Relaxed structures from a DFT study of Ag on Mo's site in free-standing monolayer 2H-MoS2

They can include metastable forms and reference structures, such as a clean host or a free molecule. Learned potentials proposed many of the starting structures, and made any amorphous part.

A slab (AgMo35S72, charge +2, net moment 1 μB), relaxed in r2SCAN+rVV10:
108
Lattice="19.0338 0 0 -9.5169 16.4837 0 0 0 19" pbc="T T F"
S 6.35 1.841 7.947
S 9.518 1.839 7.94
S 12.688 1.839 7.935
S 15.882 1.824 7.95
S 0 2 7.922
S -1.596 4.635 7.946
S 1.603 4.629 7.949
S 4.77 4.577 7.947
S 7.936 4.581 7.942
S 11.102 4.581 7.938
S 14.27 4.577 7.939
S -3.178 7.336 7.94
S 0.001 7.345 7.941
S 3.179 7.333 7.943
S 6.352 7.323 7.941
S 9.519 7.323 7.938
S 12.685 7.323 7.938
S -4.752 10.062 7.94
S -1.586 10.073 7.941
S 1.582 10.071 7.939
S 4.749 10.058 7.937
S 7.937 10.067 7.935
S 11.099 10.068 7.938
S -6.3 12.783 7.944
S -3.155 12.811 7.94
S -0.003 12.817 7.939
S 3.148 12.806 7.931
S 6.298 12.77 7.935
S 9.521 12.841 7.947
S -7.78 15.481 7.918
S 7.75 15.462 7.867
S -4.706 15.557 7.948
S -1.576 15.569 7.942
S 1.569 15.566 7.936
S 4.694 15.553 7.935
S 3.165 1.826 7.973
Mo 6.37 0.008 9.506
Mo 9.518 0.006 9.499
Mo 12.66 0.006 9.494
Mo 14.278 2.744 9.496
Mo -1.581 2.821 9.507
Mo 1.584 2.823 9.521
Mo 4.766 2.751 9.511
Mo 7.937 2.753 9.502
Mo 11.104 2.752 9.497
Mo 0.003 5.531 9.507
Mo 3.193 5.512 9.506
Mo 6.353 5.497 9.502
Mo 9.52 5.496 9.498
Mo 12.687 5.494 9.497
Mo 15.845 5.511 9.501
Mo -1.588 8.248 9.501
Mo 1.588 8.248 9.502
Mo 4.764 8.239 9.5
Mo 7.936 8.24 9.497
Mo 11.102 8.239 9.497
Mo 14.27 8.238 9.499
Mo -3.168 10.983 9.501
Mo -0.001 10.988 9.5
Mo 3.165 10.983 9.497
Mo 6.336 10.96 9.495
Mo 9.516 10.993 9.494
Mo 12.695 10.966 9.5
Mo -7.864 13.703 9.504
Mo -4.725 13.72 9.506
Mo -1.579 13.734 9.501
Mo 1.577 13.732 9.496
Mo 4.721 13.714 9.49
Mo 7.86 13.722 9.479
Mo -6.278 16.443 9.52
Mo 6.297 16.429 9.483
Ag 0.161 0.092 9.57
S 15.875 1.815 11.04
S 6.305 12.78 11.043
S 9.51 12.842 11.037
S 4.702 15.553 11.044
S 3.174 1.831 11.064
S 6.358 1.841 11.066
S 9.523 1.838 11.058
S 12.689 1.837 11.056
S -0.002 2.039 11.133
S -1.602 4.639 11.065
S 1.605 4.644 11.073
S 4.774 4.584 11.066
S 7.94 4.583 11.06
S 11.103 4.581 11.057
S 14.267 4.574 11.057
S -3.181 7.337 11.06
S 3.181 7.34 11.062
S 6.354 7.327 11.059
S 9.519 7.324 11.057
S 12.684 7.322 11.057
S 0 7.351 11.066
S -4.753 10.06 11.06
S -1.585 10.074 11.06
S 1.584 10.075 11.059
S 4.752 10.063 11.057
S 7.937 10.07 11.056
S 11.095 10.068 11.056
S -6.301 12.777 11.063
S -3.151 12.808 11.065
S 0.001 12.817 11.059
S 3.153 12.809 11.058
S -7.755 15.463 11.128
S 7.769 15.475 11.09
S -4.692 15.551 11.072
S -1.569 15.568 11.062
S 1.574 15.566 11.057

A slab (AgMo35S72, charge +2, net moment 3 μB), relaxed in r2SCAN+rVV10:
108
Lattice="19.0338 0 0 -9.5169 16.4837 0 0 0 19" pbc="T T F"
S 3.151 1.829 7.949
S 6.344 1.839 7.93
S 9.519 1.836 7.933
S 12.691 1.838 7.938
S -0.002 2.064 7.885
S 4.766 4.579 7.93
S 7.934 4.577 7.931
S 11.102 4.576 7.934
S 14.268 4.577 7.937
S -1.602 4.654 7.932
S 1.6 4.655 7.929
S -3.181 7.343 7.933
S 3.18 7.346 7.931
S 6.348 7.321 7.931
S 9.517 7.315 7.932
S 12.686 7.319 7.932
S -0.001 7.363 7.928
S -4.756 10.066 7.931
S -1.586 10.084 7.931
S 1.587 10.085 7.933
S 4.755 10.068 7.934
S 7.928 10.054 7.935
S 11.103 10.053 7.933
S -6.318 12.786 7.926
S -3.16 12.816 7.93
S 0.002 12.827 7.934
S 3.162 12.818 7.937
S 6.315 12.788 7.933
S 9.514 12.79 7.943
S -7.837 15.493 7.923
S 7.835 15.495 7.932
S -4.724 15.553 7.928
S -1.579 15.573 7.934
S 1.582 15.573 7.939
S 4.724 15.553 7.939
S 15.881 1.828 7.957
Mo 6.354 0.009 9.49
Mo 9.517 0.009 9.493
Mo 12.68 0.009 9.499
Ag 0.003 0.14 9.503
Mo 4.756 2.749 9.49
Mo 7.931 2.749 9.49
Mo 11.102 2.749 9.495
Mo 14.277 2.748 9.499
Mo -1.585 2.848 9.499
Mo 1.585 2.849 9.494
Mo 0 5.548 9.493
Mo 3.191 5.52 9.49
Mo 6.347 5.492 9.489
Mo 9.517 5.489 9.491
Mo 12.686 5.492 9.494
Mo 15.843 5.52 9.495
Mo 4.765 8.242 9.492
Mo 7.931 8.228 9.492
Mo 11.102 8.228 9.492
Mo 14.268 8.242 9.492
Mo -1.59 8.259 9.492
Mo 1.589 8.259 9.491
Mo -3.172 10.989 9.491
Mo 0 10.997 9.492
Mo 3.171 10.99 9.495
Mo 6.339 10.967 9.497
Mo 9.516 10.961 9.495
Mo 12.694 10.967 9.492
Mo -4.742 13.724 9.491
Mo -1.582 13.74 9.492
Mo 1.582 13.74 9.496
Mo 4.741 13.724 9.501
Mo 7.897 13.665 9.5
Mo 11.136 13.665 9.495
Mo -6.3 16.438 9.493
Mo 6.299 16.439 9.503
S 3.155 1.831 11.036
S 6.344 1.839 11.049
S 15.88 1.832 11.045
S 4.767 4.579 11.049
S 7.932 4.577 11.049
S -1.582 15.573 11.049
S 9.515 1.837 11.052
S 12.687 1.84 11.058
S 0.002 2.072 11.115
S 11.099 4.578 11.052
S 14.267 4.581 11.055
S -1.601 4.659 11.06
S 1.603 4.658 11.057
S -3.181 7.347 11.053
S 3.18 7.345 11.051
S 6.348 7.318 11.051
S 9.517 7.314 11.051
S 12.685 7.32 11.052
S 0 7.365 11.055
S 7.929 10.05 11.055
S -4.755 10.066 11.052
S -1.587 10.084 11.051
S 1.585 10.083 11.052
S 4.754 10.064 11.055
S 11.105 10.051 11.053
S -6.315 12.786 11.059
S -3.16 12.816 11.051
S -0.002 12.825 11.053
S 3.158 12.815 11.058
S 6.315 12.784 11.066
S 9.519 12.787 11.051
S -7.834 15.496 11.064
S 7.838 15.495 11.07
S -4.721 15.553 11.054
S 1.577 15.573 11.054
S 4.721 15.553 11.064

A slab (AgMo35S72, net moment 3 μB), relaxed in r2SCAN+rVV10:
108
Lattice="19.0338 0 0 -9.5169 16.4837 0 0 0 19" pbc="T T F"
S 6.357 1.838 7.948
S 9.524 1.835 7.949
S 12.694 1.832 7.949
S 0.005 2.03 7.887
S -1.594 4.636 7.946
S 1.605 4.643 7.94
S 4.771 4.586 7.947
S 7.939 4.582 7.949
S 11.107 4.58 7.949
S 14.276 4.572 7.949
S -3.176 7.338 7.947
S 3.178 7.341 7.945
S 6.351 7.328 7.949
S 9.521 7.326 7.949
S 12.689 7.324 7.949
S 0 7.353 7.943
S -4.751 10.064 7.947
S -1.585 10.075 7.946
S 1.58 10.075 7.945
S 4.745 10.061 7.945
S 7.933 10.072 7.949
S 11.099 10.073 7.95
S -6.303 12.786 7.946
S -3.152 12.809 7.944
S -0.003 12.815 7.946
S 3.146 12.805 7.943
S 6.294 12.773 7.949
S -7.77 15.474 7.889
S 7.77 15.469 7.916
S -4.701 15.553 7.942
S -1.572 15.565 7.946
S 1.571 15.562 7.946
S 3.177 1.835 7.961
S 15.89 1.811 7.969
S 9.513 12.845 7.968
S 4.697 15.546 7.951
Mo 6.373 0.001 9.504
Mo 9.517 0.001 9.505
Ag 0.204 0.129 9.492
Mo 11.109 2.749 9.506
Mo 14.283 2.74 9.506
Mo -1.572 2.823 9.504
Mo 1.603 2.835 9.501
Mo 4.771 2.755 9.503
Mo 7.94 2.751 9.505
Mo -3.182 5.514 9.505
Mo 0.005 5.538 9.504
Mo 3.189 5.521 9.504
Mo 6.354 5.499 9.505
Mo 9.523 5.496 9.506
Mo 12.692 5.493 9.506
Mo -4.76 8.241 9.506
Mo 4.759 8.242 9.505
Mo 7.936 8.243 9.506
Mo 11.105 8.241 9.506
Mo -1.587 8.252 9.505
Mo 1.587 8.252 9.505
Mo -6.333 10.97 9.506
Mo -3.165 10.984 9.505
Mo -0.003 10.988 9.505
Mo 3.159 10.981 9.506
Mo 6.326 10.959 9.506
Mo 9.514 10.993 9.506
Mo -7.866 13.704 9.504
Mo -4.723 13.72 9.505
Mo -1.578 13.732 9.505
Mo 1.573 13.729 9.506
Mo 4.714 13.709 9.507
Mo 7.851 13.708 9.509
Mo 6.292 16.419 9.508
Mo -6.269 16.456 9.502
Mo 3.141 16.481 9.506
S 3.175 1.834 11.043
S 15.891 1.813 11.043
S 9.515 12.845 11.045
S 6.355 1.838 11.061
S 9.523 1.835 11.062
S 12.694 1.833 11.063
S 0.005 2.023 11.113
S -1.593 4.635 11.063
S 1.604 4.64 11.066
S 4.77 4.585 11.061
S 7.939 4.582 11.062
S 11.107 4.58 11.062
S 14.276 4.573 11.062
S -3.176 7.337 11.064
S 3.177 7.34 11.065
S 6.351 7.328 11.062
S 9.521 7.326 11.062
S 12.689 7.324 11.063
S 0 7.352 11.067
S -4.751 10.065 11.064
S -1.585 10.075 11.065
S 1.579 10.074 11.065
S 4.745 10.06 11.066
S 7.933 10.072 11.064
S 11.1 10.073 11.062
S -6.303 12.788 11.064
S -3.153 12.809 11.067
S -0.004 12.815 11.065
S 3.145 12.804 11.069
S 6.293 12.771 11.065
S -7.776 15.479 11.111
S 4.695 15.546 11.064
S 7.766 15.467 11.101
S -4.704 15.554 11.065
S -1.573 15.566 11.064
S 1.57 15.562 11.066

A slab (AgMo35S72, net moment 1 μB), relaxed in r2SCAN+rVV10:
108
Lattice="19.0338 0 0 -9.5169 16.4837 0 0 0 19" pbc="T T F"
S 7.601 15.378 7.831
S 9.516 1.836 8.045
S 12.684 1.836 8.028
S 15.889 1.818 8.027
S 0.025 2.02 7.963
S -1.592 4.632 8.031
S 1.611 4.628 8.043
S 4.772 4.582 8.05
S 7.936 4.581 8.048
S 11.102 4.58 8.039
S 14.274 4.575 8.027
S -3.176 7.338 8.031
S 0.001 7.344 8.034
S 3.175 7.334 8.04
S 6.349 7.322 8.044
S 9.518 7.323 8.038
S 12.686 7.324 8.035
S 4.734 10.046 8.031
S -4.749 10.063 8.031
S -1.587 10.072 8.035
S 1.573 10.066 8.036
S 7.933 10.066 8.026
S 11.1 10.073 8.027
S 6.264 12.739 8.012
S -6.298 12.786 8.031
S -3.155 12.811 8.035
S -0.013 12.811 8.037
S 3.124 12.792 8.021
S 9.52 12.851 8.024
S -7.744 15.488 7.955
S 4.647 15.539 8.013
S -4.699 15.563 8.043
S -1.576 15.565 8.041
S 1.55 15.559 8.032
S 3.184 1.837 8.062
S 6.356 1.84 8.05
Ag 9.355 16.383 9.23
Mo 7.834 13.719 9.535
Mo 6.28 16.408 9.537
Mo 6.377 0.001 9.603
Mo 9.512 -0.001 9.6
Mo 11.108 2.749 9.594
Mo 14.288 2.736 9.576
Mo -1.538 2.8 9.581
Mo 1.607 2.808 9.607
Mo 4.771 2.753 9.61
Mo 7.94 2.752 9.606
Mo -3.184 5.512 9.584
Mo 0.003 5.528 9.594
Mo 3.19 5.519 9.602
Mo 6.354 5.498 9.605
Mo 9.522 5.497 9.599
Mo 12.691 5.491 9.59
Mo -1.588 8.247 9.593
Mo 1.583 8.246 9.598
Mo 4.756 8.237 9.599
Mo 7.935 8.244 9.593
Mo 11.102 8.244 9.59
Mo 14.274 8.24 9.59
Mo -6.335 10.969 9.584
Mo -3.168 10.982 9.594
Mo -0.007 10.984 9.597
Mo 3.153 10.976 9.592
Mo 6.321 10.95 9.581
Mo 9.515 11.006 9.574
Mo -4.726 13.721 9.595
Mo -1.582 13.73 9.6
Mo 1.566 13.725 9.593
Mo 4.698 13.701 9.571
Mo -7.859 13.751 9.577
Mo -6.278 16.468 9.605
Mo 3.126 16.482 9.582
S 12.703 1.832 11.141
S 15.901 1.787 11.096
S -1.599 4.617 11.138
S 14.281 4.562 11.139
S -3.178 7.331 11.148
S 12.687 7.324 11.146
S -4.757 10.065 11.148
S 7.939 10.085 11.14
S 11.092 10.086 11.139
S -6.318 12.791 11.137
S 3.144 12.803 11.15
S 6.297 12.778 11.114
S 9.5 12.878 11.094
S 4.697 15.547 11.115
S 3.172 1.83 11.156
S 6.358 1.836 11.165
S 9.527 1.835 11.157
S 0.005 1.984 11.169
S 1.601 4.629 11.157
S 4.769 4.586 11.164
S 7.942 4.585 11.161
S 11.111 4.58 11.152
S -0.004 7.342 11.157
S 3.174 7.338 11.161
S 6.353 7.332 11.156
S 9.522 7.332 11.151
S -1.59 10.07 11.155
S 1.576 10.07 11.156
S 4.745 10.062 11.152
S -3.16 12.807 11.157
S -0.006 12.811 11.157
S 7.722 15.448 11.153
S -7.795 15.496 11.164
S -4.705 15.555 11.157
S -1.573 15.562 11.163
S 1.569 15.56 11.153

A slab (AgMo35S72, net moment 5 μB), relaxed in r2SCAN+rVV10:
108
Lattice="19.0338 0 0 -9.5169 16.4837 0 0 0 19" pbc="T T F"
S 6.349 1.832 7.944
S 9.516 1.832 7.944
S 12.682 1.832 7.945
S -0.003 1.968 7.911
S -1.594 4.626 7.935
S 1.591 4.626 7.935
S 4.762 4.582 7.944
S 7.931 4.578 7.944
S 11.1 4.578 7.944
S 14.269 4.581 7.945
S -3.177 7.336 7.942
S -0.001 7.346 7.941
S 3.174 7.336 7.942
S 6.345 7.324 7.943
S 9.516 7.323 7.943
S 12.686 7.324 7.943
S -4.751 10.064 7.941
S -1.584 10.073 7.941
S 1.582 10.074 7.941
S 4.749 10.064 7.942
S 7.928 10.066 7.944
S 11.102 10.066 7.944
S -6.307 12.789 7.934
S -3.155 12.808 7.94
S -0.001 12.815 7.941
S 3.152 12.808 7.942
S 6.304 12.79 7.935
S -7.811 15.497 7.909
S -4.714 15.548 7.934
S 4.711 15.548 7.936
S 7.808 15.5 7.913
S -1.576 15.563 7.942
S 1.573 15.563 7.943
S 3.169 1.83 7.957
S 15.862 1.828 7.961
S 9.515 12.822 7.958
Mo 9.515 -0.001 9.5
Mo 7.932 2.747 9.5
Mo 11.099 2.747 9.5
Mo 14.266 2.75 9.502
Mo -1.606 2.824 9.502
Mo 1.604 2.823 9.501
Mo 4.764 2.75 9.5
Mo -3.182 5.513 9.501
Mo -0.001 5.526 9.501
Mo 3.179 5.513 9.5
Mo 6.346 5.495 9.5
Mo 9.516 5.493 9.5
Mo 12.685 5.495 9.5
Mo -1.589 8.25 9.5
Mo 1.586 8.25 9.5
Mo 4.758 8.24 9.5
Mo 7.93 8.237 9.5
Mo 11.101 8.237 9.5
Mo 14.273 8.24 9.5
Mo -6.332 10.971 9.499
Mo -3.166 10.982 9.499
Mo -0.001 10.987 9.5
Mo 3.163 10.982 9.501
Mo 6.33 10.971 9.5
Mo 9.515 10.98 9.5
Mo -7.873 13.681 9.5
Mo -4.731 13.719 9.499
Mo -1.579 13.731 9.5
Mo 1.575 13.731 9.501
Mo 4.728 13.719 9.501
Mo 7.872 13.68 9.501
Ag -9.514 16.481 9.5
Mo -6.269 16.46 9.499
Mo -3.153 16.479 9.5
Mo 3.149 16.479 9.501
Mo 6.264 16.459 9.503
S 3.17 1.83 11.043
S 15.862 1.829 11.044
S 9.516 12.821 11.043
S 6.349 1.832 11.056
S 9.515 1.832 11.057
S 12.681 1.832 11.057
S -0.002 1.968 11.091
S -1.594 4.627 11.067
S 1.592 4.626 11.066
S 4.762 4.581 11.056
S 7.931 4.578 11.056
S 11.1 4.579 11.056
S 14.269 4.582 11.057
S -3.177 7.336 11.059
S -0.001 7.346 11.06
S 3.174 7.336 11.058
S 6.345 7.323 11.056
S 9.516 7.323 11.056
S 12.686 7.324 11.056
S -4.752 10.064 11.058
S -1.585 10.074 11.059
S 1.581 10.073 11.059
S 4.749 10.063 11.059
S 7.928 10.066 11.056
S 11.103 10.066 11.056
S -6.307 12.789 11.065
S -3.155 12.808 11.059
S -0.002 12.815 11.059
S 3.152 12.808 11.06
S 6.304 12.789 11.067
S -7.811 15.497 11.091
S -4.714 15.548 11.066
S 4.71 15.547 11.068
S 7.81 15.499 11.091
S -1.577 15.563 11.058
S 1.573 15.563 11.059

A slab (AgMo35S72, charge +1), relaxed in r2SCAN+rVV10:
108
Lattice="19.0338 0 0 -9.5169 16.4837 0 0 0 19" pbc="T T F"
S 3.14 1.812 7.92
S 6.339 1.836 7.891
S 9.516 1.836 7.887
S 12.694 1.836 7.891
S 15.894 1.812 7.923
S 0.001 2.018 7.874
S -1.602 4.627 7.907
S 1.602 4.63 7.906
S 4.76 4.571 7.892
S 7.931 4.579 7.885
S 11.101 4.579 7.885
S 14.273 4.571 7.891
S -3.178 7.336 7.887
S -0.001 7.347 7.886
S 3.176 7.337 7.888
S 6.349 7.323 7.887
S 9.516 7.324 7.885
S 12.684 7.323 7.887
S -4.752 10.063 7.887
S -1.584 10.074 7.886
S 1.583 10.074 7.886
S 4.75 10.063 7.887
S 7.937 10.074 7.892
S 11.095 10.075 7.891
S -6.31 12.781 7.907
S -3.155 12.809 7.887
S -0.001 12.817 7.886
S 3.153 12.809 7.887
S 6.308 12.78 7.906
S 9.516 12.857 7.921
S -7.765 15.471 7.871
S 7.769 15.474 7.876
S -4.707 15.555 7.906
S -1.575 15.566 7.887
S 1.574 15.566 7.887
S 4.707 15.556 7.907
Mo 9.516 0.002 9.445
Mo 7.931 2.751 9.444
Mo 11.102 2.75 9.445
Mo 6.348 5.492 9.445
Mo 9.516 5.494 9.442
Mo 12.685 5.492 9.444
Mo 4.76 8.239 9.445
Mo 7.933 8.239 9.445
Mo 11.099 8.239 9.444
Mo 14.272 8.239 9.445
Mo -1.588 8.251 9.447
Mo 1.586 8.251 9.447
Mo -3.165 10.982 9.447
Mo -0.001 10.988 9.446
Mo 3.164 10.983 9.447
Mo -1.578 13.731 9.447
Mo 1.576 13.731 9.447
Mo 6.376 0.004 9.452
Mo 12.657 0.004 9.453
Mo 4.752 2.743 9.453
Mo 14.28 2.743 9.454
Mo -1.563 2.812 9.469
Mo 1.562 2.813 9.464
Mo 0 5.538 9.454
Mo 3.192 5.519 9.453
Mo 15.841 5.519 9.452
Mo 6.332 10.958 9.452
Mo 9.516 10.995 9.454
Mo 12.701 10.958 9.452
Mo -7.863 13.724 9.467
Mo -4.72 13.713 9.454
Mo 4.719 13.713 9.455
Mo 7.861 13.723 9.466
Mo -6.3 16.429 9.465
Mo 6.299 16.429 9.468
Ag 0.002 -0.001 9.853
S 3.159 1.824 11.003
S 6.349 1.839 11.008
S 9.516 1.837 11.001
S 12.683 1.839 11.008
S 15.872 1.824 11.007
S 1.609 4.65 11.011
S 4.768 4.578 11.008
S 7.934 4.58 11.001
S 11.099 4.58 11.001
S 14.265 4.579 11.008
S -1.61 4.651 11.011
S -3.18 7.343 11.008
S 3.179 7.343 11.008
S 6.35 7.322 11.001
S 9.516 7.321 11.001
S 12.683 7.322 11.001
S -0.001 7.355 11.013
S -4.747 10.057 11.008
S -1.583 10.075 11.006
S 1.582 10.075 11.006
S 4.746 10.057 11.008
S 7.934 10.064 11.008
S 11.098 10.064 11.007
S -6.294 12.764 11.011
S -3.147 12.805 11.013
S -0.001 12.815 11.006
S 3.146 12.805 11.013
S 6.292 12.763 11.011
S 9.515 12.834 11.005
S -4.684 15.551 11.011
S -1.567 15.565 11.008
S 1.566 15.564 11.008
S 4.683 15.551 11.011
S -0.001 2.097 11.128
S -7.701 15.435 11.127
S 7.699 15.433 11.129

A slab (AgMo35S72, charge +1, net moment 2 μB), relaxed in r2SCAN+rVV10:
108
Lattice="19.0338 0 0 -9.5169 16.4837 0 0 0 19" pbc="T T F"
S 6.344 1.838 7.926
S 9.519 1.835 7.921
S 12.691 1.834 7.916
S 15.89 1.828 7.931
S 0.005 2.049 7.879
S -1.596 4.644 7.924
S 1.605 4.646 7.926
S 4.766 4.576 7.926
S 7.934 4.578 7.921
S 11.104 4.577 7.918
S 14.273 4.574 7.918
S -3.178 7.341 7.917
S 3.179 7.342 7.92
S 6.349 7.321 7.919
S 9.519 7.319 7.917
S 12.688 7.32 7.917
S 0.001 7.356 7.918
S -4.753 10.065 7.917
S -1.586 10.079 7.919
S 1.583 10.079 7.918
S 4.749 10.063 7.915
S 7.93 10.06 7.914
S 11.103 10.062 7.917
S -6.311 12.788 7.921
S -3.158 12.814 7.92
S -0.002 12.82 7.919
S 3.153 12.81 7.913
S 6.308 12.776 7.912
S 9.521 12.815 7.923
S -7.805 15.487 7.901
S 7.797 15.482 7.87
S -4.715 15.555 7.926
S -1.578 15.569 7.922
S 1.574 15.566 7.918
S 4.707 15.553 7.915
S 3.153 1.825 7.956
Mo 6.365 0.005 9.484
Mo 9.518 0.003 9.479
Mo 12.667 0.003 9.476
Ag 0.212 0.19 9.544
Mo 4.76 2.749 9.488
Mo 7.935 2.749 9.48
Mo 11.107 2.748 9.476
Mo 14.281 2.74 9.474
Mo -1.586 2.83 9.485
Mo 1.576 2.845 9.498
Mo -3.188 5.518 9.478
Mo 0.004 5.545 9.483
Mo 3.193 5.522 9.483
Mo 6.351 5.494 9.479
Mo 9.52 5.492 9.476
Mo 12.689 5.492 9.475
Mo 4.763 8.243 9.477
Mo 7.934 8.235 9.475
Mo 11.104 8.233 9.474
Mo 14.271 8.241 9.476
Mo -1.589 8.255 9.478
Mo 1.588 8.257 9.479
Mo -3.169 10.986 9.478
Mo -0.002 10.992 9.478
Mo 3.166 10.987 9.476
Mo 6.333 10.962 9.474
Mo 9.514 10.977 9.473
Mo 12.698 10.967 9.477
Mo -7.891 13.678 9.482
Mo -4.732 13.721 9.483
Mo -1.58 13.735 9.48
Mo 1.579 13.733 9.477
Mo 4.73 13.717 9.471
Mo 7.884 13.703 9.461
Mo -6.291 16.43 9.497
Mo 6.319 16.424 9.459
S 3.162 1.829 11.035
S 6.351 1.839 11.041
S 9.523 1.836 11.036
S 12.693 1.833 11.035
S 15.885 1.818 11.014
S -1.602 4.649 11.04
S 4.77 4.583 11.041
S 7.938 4.58 11.036
S 11.105 4.578 11.033
S 14.271 4.573 11.033
S 1.607 4.662 11.05
S -3.18 7.342 11.037
S 3.181 7.348 11.04
S 6.351 7.325 11.035
S 9.519 7.32 11.033
S 12.686 7.321 11.033
S -0.001 7.361 11.043
S -4.754 10.063 11.037
S -1.586 10.079 11.038
S 1.584 10.081 11.038
S 4.752 10.067 11.036
S 7.931 10.062 11.033
S 11.1 10.061 11.032
S -6.311 12.781 11.041
S -3.155 12.81 11.041
S 0.001 12.82 11.038
S 3.158 12.813 11.037
S 6.315 12.785 11.026
S 9.511 12.814 11.02
S -4.701 15.55 11.049
S 7.825 15.496 11.042
S -1.573 15.568 11.039
S 1.578 15.566 11.036
S 4.72 15.554 11.024
S 0.001 2.086 11.13
S -7.778 15.468 11.102

A slab (AgMo35S72, charge +1), relaxed in r2SCAN+rVV10:
108
Lattice="19.0338 0 0 -9.5169 16.4837 0 0 0 19" pbc="T T F"
S 3.14 1.813 7.919
S 6.34 1.837 7.89
S 9.518 1.837 7.886
S 12.696 1.837 7.891
S 15.895 1.813 7.924
S 0.002 2.015 7.878
S -1.601 4.626 7.908
S 1.602 4.63 7.906
S 4.761 4.572 7.89
S 7.932 4.579 7.884
S 11.102 4.579 7.884
S 14.274 4.571 7.891
S -3.176 7.336 7.886
S 0 7.347 7.886
S 3.177 7.337 7.886
S 6.349 7.323 7.886
S 9.517 7.324 7.883
S 12.685 7.323 7.886
S -4.751 10.063 7.886
S -1.583 10.074 7.885
S 1.584 10.074 7.885
S 4.751 10.064 7.886
S 7.938 10.075 7.889
S 11.096 10.075 7.889
S -6.308 12.781 7.904
S -3.153 12.81 7.884
S 0 12.818 7.885
S 3.154 12.81 7.885
S 6.309 12.782 7.905
S 9.517 12.858 7.918
S -7.767 15.473 7.869
S 7.772 15.476 7.877
S -4.707 15.556 7.904
S -1.574 15.566 7.886
S 1.575 15.566 7.886
S 4.709 15.557 7.907
Mo 9.517 0.003 9.444
Mo 7.931 2.751 9.443
Mo 11.103 2.751 9.444
Mo 6.349 5.493 9.443
Mo 9.517 5.494 9.441
Mo 12.686 5.493 9.444
Mo 4.761 8.24 9.444
Mo 7.935 8.239 9.443
Mo 11.1 8.239 9.443
Mo 14.273 8.24 9.444
Mo -1.587 8.251 9.446
Mo 1.587 8.251 9.446
Mo -3.164 10.983 9.446
Mo 0 10.989 9.444
Mo 3.165 10.983 9.446
Mo -1.577 13.732 9.445
Mo 1.578 13.732 9.446
Mo 6.377 0.005 9.45
Mo 12.658 0.005 9.452
Mo 4.753 2.744 9.452
Mo 14.282 2.744 9.455
Mo -1.562 2.811 9.471
Mo 1.563 2.813 9.464
Mo 0.001 5.539 9.454
Mo 3.193 5.52 9.452
Mo 15.842 5.519 9.452
Mo 6.333 10.959 9.45
Mo 9.517 10.996 9.451
Mo 12.701 10.959 9.45
Mo -7.862 13.725 9.461
Mo -4.719 13.714 9.452
Mo 4.72 13.714 9.453
Mo 7.862 13.724 9.464
Mo -6.3 16.43 9.463
Mo 6.301 16.431 9.469
Ag 0 0.001 9.863
S 3.16 1.824 11.002
S 6.35 1.84 11.006
S 9.517 1.838 11
S 12.683 1.839 11.007
S 15.873 1.825 11.008
S 4.769 4.579 11.006
S 7.935 4.581 11
S 11.099 4.581 11
S 14.266 4.58 11.007
S -1.609 4.652 11.012
S 1.61 4.651 11.01
S -3.179 7.344 11.007
S 3.18 7.344 11.007
S 6.351 7.323 10.999
S 9.517 7.322 10.999
S 12.684 7.323 11
S 0 7.356 11.012
S -4.747 10.058 11.006
S -1.582 10.076 11.004
S 1.583 10.076 11.005
S 4.747 10.058 11.007
S 7.936 10.065 11.005
S 11.098 10.065 11.005
S -6.294 12.765 11.008
S -3.147 12.806 11.011
S 0 12.816 11.004
S 3.147 12.806 11.011
S 6.294 12.764 11.009
S 9.518 12.835 11.001
S -4.685 15.552 11.008
S -1.567 15.565 11.006
S 1.567 15.565 11.007
S 4.684 15.551 11.011
S 0.001 2.101 11.131
S -7.702 15.436 11.124
S 7.699 15.432 11.13
